Relaxed surfaces of Zn3Ga3Hf (P4/mmm)

Miller indices refer to the conventional cell with roughly a = 4.0 Å, c = 14.2 Å. A slab's termination, or an adsorbate's site, needn't be the most stable one. Unless it was free, the lattice is the bulk crystal's, which may come from another functional.

A (001) slab (12 Ga, 4 Hf and 12 Zn atoms), relaxed in r2SCAN:
28
Lattice="5.9884 0 0 0 5.9884 0 0 0 27.9951" pbc="T T F"
Zn 0 0 7.428
Ga 1.496 1.496 8.73
Ga 4.492 1.496 8.73
Ga 1.496 4.492 8.73
Ga 4.492 4.492 8.73
Hf 2.994 2.994 10.626
Hf 0 0 10.85
Ga 2.994 0 10.871
Ga 0 2.994 10.871
Zn 1.509 1.509 12.645
Zn 4.479 1.509 12.645
Zn 1.509 4.479 12.645
Zn 4.479 4.479 12.645
Zn 0 0 13.983
Zn 2.994 2.994 14.012
Zn 1.485 1.485 15.35
Zn 4.503 1.485 15.35
Zn 1.485 4.503 15.35
Zn 4.503 4.503 15.35
Ga 2.994 0 17.124
Ga 0 2.994 17.124
Hf 2.994 2.994 17.145
Hf 0 0 17.369
Ga 1.498 1.498 19.265
Ga 4.49 1.498 19.265
Ga 1.498 4.49 19.265
Ga 4.49 4.49 19.265
Zn 2.994 2.994 20.567

A (001) slab (6 Ga, 2 Hf and 6 Zn atoms), relaxed in r2SCAN with the first 7 atoms held:
14
Lattice="4.2344 0 0 0 4.2344 0 0 0 26.6005" pbc="T T F"
Hf 0 0 10.734
Ga 2.117 2.117 10.947
Zn 2.117 0 12.669
Zn 0 2.117 12.669
Zn 0 0 13.998
Zn 2.117 0 15.326
Zn 0 2.117 15.326
Zn 0 0 7.386
Ga 2.117 0 8.73
Ga 0 2.117 8.73
Ga 2.117 2.117 17.052
Hf 0 0 17.256
Ga 2.117 0 19.187
Ga 0 2.117 19.187
